Relaxed structures: F-43m ZrCoBi(110) on I-42d AgInS2(101)

3 cells of ZrCoBi(110) on 2 of AgInS2(101), with [001] along [010]; the film is strained by −3.1% and −4.7% in the plane and +3.1% along its normal. The learned potential PET-MAD placed the film on the substrate, for up to three pairs of terminations. DFT then relaxed up to 6 Å on each side of the interface, with the rest of the substrate held and the rest of the film rigid, and the same atoms of each slab alone.

The interface (20 Ag, 33 Bi, 33 Co, 20 In, 40 S and 33 Zr atoms), relaxed in r2SCAN+rVV10:
179
Lattice="5.8769 0 0 0 12.673 0 0 0 64" pbc="T T F"
S 1.343 4.84 7.326
S 4.282 11.176 7.326
S 4.412 2.443 8.231
S 1.473 8.779 8.231
In 3.315 0.31 8.528
In 0.377 6.646 8.528
In 2.949 4.234 9.044
In 0.01 10.57 9.044
S 4.25 6.24 9.838
S 1.311 12.576 9.838
Ag 5.675 1.953 10.348
Ag 2.737 8.29 10.348
S 1.563 3.679 11.059
S 4.501 10.016 11.059
Ag 0.02 5.591 11.678
Ag 2.958 11.927 11.678
S 4.408 1.238 12.43
S 1.469 7.574 12.43
In 2.938 3.134 13.028
In 0 9.471 13.028
S 4.348 5.059 13.679
S 1.409 11.396 13.679
In 0 0.647 14.33
In 2.938 6.984 14.33
S 1.469 2.544 14.927
S 4.408 8.881 14.927
Ag 0 4.497 15.631
Ag 2.938 10.833 15.631
S 4.468 0.085 16.282
S 1.529 6.422 16.282
Ag 2.938 2.01 16.933
Ag 0 8.347 16.933
S 4.408 3.963 17.637
S 1.469 10.299 17.637
In 2.938 5.86 18.235
In 0 12.196 18.235
S 1.409 1.448 18.886
S 4.348 7.785 18.886
In 0 3.373 19.536
In 2.938 9.709 19.536
S 1.469 5.27 20.134
S 4.408 11.606 20.134
Ag 2.938 0.886 20.838
Ag 0 7.222 20.838
S 4.468 2.811 21.489
S 1.529 9.147 21.489
Ag 2.938 4.735 22.14
Ag 0 11.072 22.14
S 1.469 0.352 22.844
S 4.408 6.688 22.844
In 0 2.248 23.442
In 2.938 8.585 23.442
S 1.409 4.173 24.092
S 4.348 10.51 24.092
In 0 6.098 24.743
In 2.938 12.435 24.743
S 4.408 1.658 25.341
S 1.469 7.995 25.341
Ag 2.938 3.611 26.045
Ag 0 9.948 26.045
S 4.468 5.536 26.696
S 1.529 11.872 26.696
Ag 2.858 7.41 27.397
Ag 5.663 1.016 27.502
S 1.457 2.898 27.898
S 4.424 9.285 28.131
In 0.059 4.803 28.5
In 2.89 11.174 28.634
S 1.399 6.721 29.385
S 4.189 0.455 29.477
In 5.704 8.502 30.132
In 2.554 2.355 30.159
S 4.333 4.23 30.241
S 1.323 10.525 30.473
Ag 0.145 2.509 31.389
Ag 2.51 5.759 31.42
Ag 5.314 11.993 31.493
S 4.438 7.369 32.13
Ag 2.932 11.097 32.387
S 3.847 2.602 32.787
Zr 4.134 4.912 33.839
Bi 1.219 0.567 33.877
Bi 1.222 4.811 33.857
Bi 1.26 9.058 33.938
Co 5.651 6.955 33.969
Zr 4.167 9.05 34.018
Co 5.526 11.113 34
Zr 4.1 0.524 34.105
Co 5.638 2.707 34.052
Co 2.737 4.832 36.128
Zr 1.28 2.697 36.17
Zr 1.282 6.931 36.18
Bi 4.238 6.922 36.234
Co 2.71 9.021 36.249
Zr 1.239 11.154 36.209
Co 2.722 0.595 36.26
Bi 4.228 2.74 36.261
Bi 4.191 11.125 36.303
Bi 1.301 4.815 38.437
Bi 1.277 0.598 38.47
Zr 4.202 0.6 38.487
Co 5.654 2.719 38.475
Zr 4.213 4.824 38.478
Co 5.654 6.916 38.473
Bi 1.278 9.036 38.468
Zr 4.199 9.024 38.493
Co 5.652 11.151 38.487
Co 2.712 0.592 40.716
Zr 1.26 2.705 40.716
Bi 4.22 2.703 40.715
Co 2.712 4.816 40.716
Zr 1.26 6.929 40.716
Bi 4.22 6.927 40.715
Co 2.712 9.041 40.716
Zr 1.26 11.154 40.716
Bi 4.22 11.152 40.715
Bi 1.282 0.591 42.964
Zr 4.198 0.593 42.965
Co 5.651 2.704 42.965
Bi 1.282 4.815 42.964
Zr 4.198 4.817 42.965
Co 5.651 6.929 42.965
Bi 1.282 9.04 42.964
Zr 4.198 9.042 42.965
Co 5.651 11.153 42.965
Co 2.712 0.592 45.215
Zr 1.26 2.705 45.215
Bi 4.22 2.703 45.213
Co 2.712 4.816 45.215
Zr 1.26 6.929 45.215
Bi 4.22 6.927 45.213
Co 2.712 9.041 45.215
Zr 1.26 11.154 45.215
Bi 4.22 11.152 45.213
Bi 1.282 0.591 47.462
Zr 4.198 0.593 47.464
Co 5.651 2.704 47.464
Bi 1.282 4.815 47.462
Zr 4.198 4.817 47.464
Co 5.651 6.929 47.464
Bi 1.282 9.04 47.462
Zr 4.198 9.042 47.464
Co 5.651 11.153 47.464
Co 2.712 0.592 49.713
Zr 1.26 2.705 49.713
Bi 4.22 2.703 49.711
Co 2.712 4.816 49.713
Zr 1.26 6.929 49.713
Bi 4.22 6.927 49.711
Co 2.712 9.041 49.713
Zr 1.26 11.154 49.713
Bi 4.22 11.152 49.711
Zr 4.215 0.592 51.914
Co 5.662 2.703 51.921
Zr 4.215 4.816 51.914
Co 5.662 6.927 51.921
Zr 4.215 9.04 51.914
Co 5.662 11.152 51.921
Bi 1.298 0.592 51.98
Bi 1.298 4.816 51.98
Bi 1.298 9.04 51.98
Bi 4.199 2.704 54.102
Bi 4.199 6.929 54.102
Bi 4.199 11.153 54.102
Co 2.742 0.591 54.203
Co 2.742 4.815 54.203
Co 2.742 9.04 54.203
Zr 1.25 2.703 54.286
Zr 1.25 6.927 54.286
Zr 1.25 11.151 54.286
Co 5.682 2.702 56.238
Co 5.682 6.927 56.238
Co 5.682 11.151 56.238
Zr 4.25 0.594 56.275
Zr 4.25 4.819 56.275
Zr 4.25 9.043 56.275
Bi 1.347 0.587 56.71
Bi 1.347 4.812 56.71
Bi 1.347 9.036 56.71

The strained slab of F-43m ZrCoBi(110) alone (33 Bi, 33 Co and 33 Zr atoms), relaxed in r2SCAN+rVV10:
99
Lattice="5.8769 0 0 0 12.673 0 0 0 36" pbc="T T F"
Bi 1.356 0.592 6.444
Bi 1.356 4.816 6.444
Bi 1.356 9.041 6.444
Zr 4.245 0.592 6.933
Zr 4.245 4.817 6.933
Zr 4.245 9.041 6.933
Co 5.633 2.704 6.959
Co 5.633 6.929 6.959
Co 5.633 11.153 6.959
Zr 1.132 2.704 8.932
Zr 1.132 6.929 8.932
Zr 1.132 11.153 8.932
Co 2.654 0.592 8.972
Co 2.654 4.816 8.972
Co 2.654 9.041 8.972
Bi 4.09 2.704 9.091
Bi 4.09 6.929 9.091
Bi 4.09 11.153 9.091
Bi 1.207 0.592 11.228
Bi 1.207 4.816 11.228
Bi 1.207 9.041 11.228
Zr 4.124 0.592 11.282
Co 5.567 2.704 11.274
Zr 4.124 4.816 11.282
Co 5.567 6.929 11.274
Zr 4.124 9.04 11.282
Co 5.567 11.153 11.274
Co 2.629 0.592 13.502
Zr 1.176 2.705 13.502
Bi 4.136 2.703 13.501
Co 2.629 4.816 13.502
Zr 1.176 6.929 13.502
Bi 4.136 6.927 13.501
Co 2.629 9.041 13.502
Zr 1.176 11.154 13.502
Bi 4.136 11.152 13.501
Bi 1.198 0.591 15.75
Zr 4.115 0.593 15.752
Co 5.567 2.704 15.752
Bi 1.198 4.815 15.75
Zr 4.115 4.817 15.752
Co 5.567 6.929 15.752
Bi 1.198 9.04 15.75
Zr 4.115 9.041 15.752
Co 5.567 11.153 15.752
Co 2.629 0.592 18.001
Zr 1.176 2.705 18.001
Bi 4.136 2.703 17.999
Co 2.629 4.816 18.001
Zr 1.176 6.929 18.001
Bi 4.136 6.927 17.999
Co 2.629 9.041 18.001
Zr 1.176 11.154 18.001
Bi 4.136 11.152 17.999
Bi 1.198 0.591 20.248
Zr 4.115 0.593 20.25
Co 5.567 2.704 20.25
Bi 1.198 4.815 20.248
Zr 4.115 4.817 20.25
Co 5.567 6.929 20.25
Bi 1.198 9.04 20.248
Zr 4.115 9.041 20.25
Co 5.567 11.153 20.25
Co 2.629 0.592 22.499
Zr 1.176 2.705 22.499
Bi 4.136 2.703 22.497
Co 2.629 4.816 22.499
Zr 1.176 6.929 22.499
Bi 4.136 6.927 22.497
Co 2.629 9.041 22.499
Zr 1.176 11.154 22.499
Bi 4.136 11.152 22.497
Zr 4.131 0.592 24.7
Co 5.578 2.703 24.707
Zr 4.131 4.816 24.7
Co 5.578 6.927 24.707
Zr 4.131 9.04 24.7
Co 5.578 11.152 24.707
Bi 1.214 0.592 24.766
Bi 1.214 4.816 24.766
Bi 1.214 9.04 24.766
Bi 4.115 2.704 26.888
Bi 4.115 6.929 26.888
Bi 4.115 11.153 26.888
Co 2.658 0.591 26.989
Co 2.658 4.815 26.989
Co 2.658 9.04 26.989
Zr 1.166 2.703 27.072
Zr 1.166 6.927 27.072
Zr 1.166 11.151 27.072
Co 5.599 2.702 29.024
Co 5.599 6.927 29.024
Co 5.599 11.151 29.024
Zr 4.166 0.594 29.061
Zr 4.166 4.818 29.061
Zr 4.166 9.043 29.061
Bi 1.263 0.587 29.496
Bi 1.263 4.812 29.496
Bi 1.263 9.036 29.496

The interface (20 Ag, 33 Bi, 33 Co, 20 In, 40 S and 33 Zr atoms), relaxed in r2SCAN+rVV10:
179
Lattice="5.8769 0 0 0 12.673 0 0 0 64" pbc="T T F"
S 1.857 1.02 7.228
S 4.795 7.356 7.228
Ag 3.044 5.902 7.843
Ag 0.106 12.238 7.843
Ag 0.291 2.361 8.581
Ag 3.229 8.698 8.581
S 1.327 4.72 8.96
S 4.266 11.057 8.96
In 2.853 0.431 9.368
In 5.792 6.768 9.368
S 4.291 2.314 10.17
S 1.353 8.65 10.17
In 2.939 4.29 10.816
In 0.001 10.626 10.816
S 4.428 6.169 11.38
S 1.49 12.505 11.38
Ag 0 1.772 12.097
Ag 2.938 8.108 12.097
S 1.529 3.696 12.748
S 4.468 10.033 12.748
Ag 0 5.621 13.398
Ag 2.938 11.958 13.398
S 4.408 1.238 14.102
S 1.469 7.574 14.102
In 2.938 3.134 14.7
In 0 9.471 14.7
S 4.348 5.059 15.351
S 1.409 11.396 15.351
In 0 0.647 16.002
In 2.938 6.984 16.002
S 1.469 2.544 16.599
S 4.408 8.881 16.599
Ag 0 4.497 17.303
Ag 2.938 10.833 17.303
S 4.468 0.085 17.954
S 1.529 6.422 17.954
Ag 2.938 2.01 18.605
Ag 0 8.347 18.605
S 4.408 3.963 19.309
S 1.469 10.299 19.309
In 2.938 5.86 19.907
In 0 12.196 19.907
S 1.409 1.448 20.558
S 4.348 7.785 20.558
In 0 3.373 21.209
In 2.938 9.709 21.209
S 1.469 5.27 21.806
S 4.408 11.606 21.806
Ag 2.938 0.886 22.51
Ag 0 7.222 22.51
S 4.468 2.811 23.161
S 1.529 9.147 23.161
Ag 2.938 4.735 23.812
Ag 0 11.072 23.812
S 1.469 0.352 24.516
S 4.408 6.688 24.516
In 0 2.248 25.114
In 2.938 8.585 25.114
S 1.409 4.173 25.765
S 4.348 10.51 25.765
In 0 6.098 26.415
In 2.938 12.435 26.415
S 4.46 1.608 27.047
S 1.577 7.908 27.028
Ag 0.368 10.05 27.414
Ag 2.877 3.483 27.764
S 4.444 5.45 28.352
S 1.594 11.991 28.454
Ag 3.325 7.683 28.968
Ag 5.506 0.975 29.427
S 4.839 9.559 29.5
S 1.302 2.882 29.689
In 3.602 11.705 29.991
In 0.19 5.022 30.188
S 1.565 6.949 30.63
In 3.298 2.038 31.055
In 5.861 8.66 31.609
S 2.825 10.295 31.993
S 4.811 4.529 32.38
S 5.091 0.218 32.474
Zr 4.554 10.73 33.836
Zr 4.737 2.349 33.933
Bi 1.81 6.604 33.94
Bi 1.831 2.365 34.03
Co 0.35 4.456 34.107
Zr 4.673 6.554 34.106
Co 0.155 8.66 34.099
Co 0.389 0.27 34.219
Bi 1.581 10.763 34.292
Bi 4.825 0.208 36.32
Zr 1.89 0.291 36.347
Co 3.34 2.349 36.26
Bi 4.839 4.437 36.33
Zr 1.881 4.481 36.282
Co 3.31 6.547 36.337
Zr 1.814 8.585 36.326
Bi 4.76 8.7 36.331
Co 3.276 10.79 36.252
Bi 1.875 10.782 38.544
Co 0.371 0.234 38.571
Zr 4.805 2.335 38.56
Bi 1.89 2.363 38.56
Co 0.369 4.448 38.57
Bi 1.878 6.549 38.582
Zr 4.799 6.563 38.564
Co 0.364 8.674 38.566
Zr 4.79 10.79 38.569
Zr 1.857 0.228 40.808
Bi 4.817 0.227 40.807
Co 3.31 2.34 40.808
Zr 1.857 4.453 40.808
Bi 4.817 4.451 40.807
Co 3.31 6.564 40.808
Zr 1.857 8.677 40.808
Bi 4.817 8.675 40.807
Co 3.31 10.789 40.808
Co 0.371 0.228 43.057
Bi 1.879 2.339 43.056
Zr 4.796 2.341 43.057
Co 0.371 4.452 43.057
Bi 1.879 6.563 43.056
Zr 4.796 6.565 43.057
Co 0.371 8.676 43.057
Bi 1.879 10.787 43.056
Zr 4.796 10.789 43.057
Zr 1.857 0.228 45.307
Bi 4.817 0.227 45.305
Co 3.31 2.34 45.307
Zr 1.857 4.453 45.307
Bi 4.817 4.451 45.305
Co 3.31 6.564 45.307
Zr 1.857 8.677 45.307
Bi 4.817 8.675 45.305
Co 3.31 10.789 45.307
Co 0.371 0.228 47.556
Bi 1.879 2.339 47.554
Zr 4.796 2.341 47.556
Co 0.371 4.452 47.556
Bi 1.879 6.563 47.554
Zr 4.796 6.565 47.556
Co 0.371 8.676 47.556
Bi 1.879 10.787 47.554
Zr 4.796 10.789 47.556
Zr 1.857 0.228 49.805
Bi 4.817 0.227 49.803
Co 3.31 2.34 49.805
Zr 1.857 4.453 49.805
Bi 4.817 4.451 49.803
Co 3.31 6.564 49.805
Zr 1.857 8.677 49.805
Bi 4.817 8.675 49.803
Co 3.31 10.789 49.805
Co 0.382 0.226 52.013
Zr 4.812 2.34 52.006
Co 0.382 4.451 52.013
Zr 4.812 6.564 52.006
Co 0.382 8.675 52.013
Zr 4.812 10.788 52.006
Bi 1.895 2.339 52.072
Bi 1.895 6.564 52.072
Bi 1.895 10.788 52.072
Bi 4.796 0.228 54.194
Bi 4.796 4.452 54.194
Bi 4.796 8.677 54.194
Co 3.339 2.339 54.294
Co 3.339 6.563 54.294
Co 3.339 10.787 54.294
Zr 1.847 0.226 54.378
Zr 1.847 4.45 54.378
Zr 1.847 8.675 54.378
Co 0.403 0.226 56.33
Co 0.403 4.45 56.33
Co 0.403 8.674 56.33
Zr 4.847 2.342 56.367
Zr 4.847 6.566 56.367
Zr 4.847 10.791 56.367
Bi 1.944 2.335 56.802
Bi 1.944 6.559 56.802
Bi 1.944 10.784 56.802
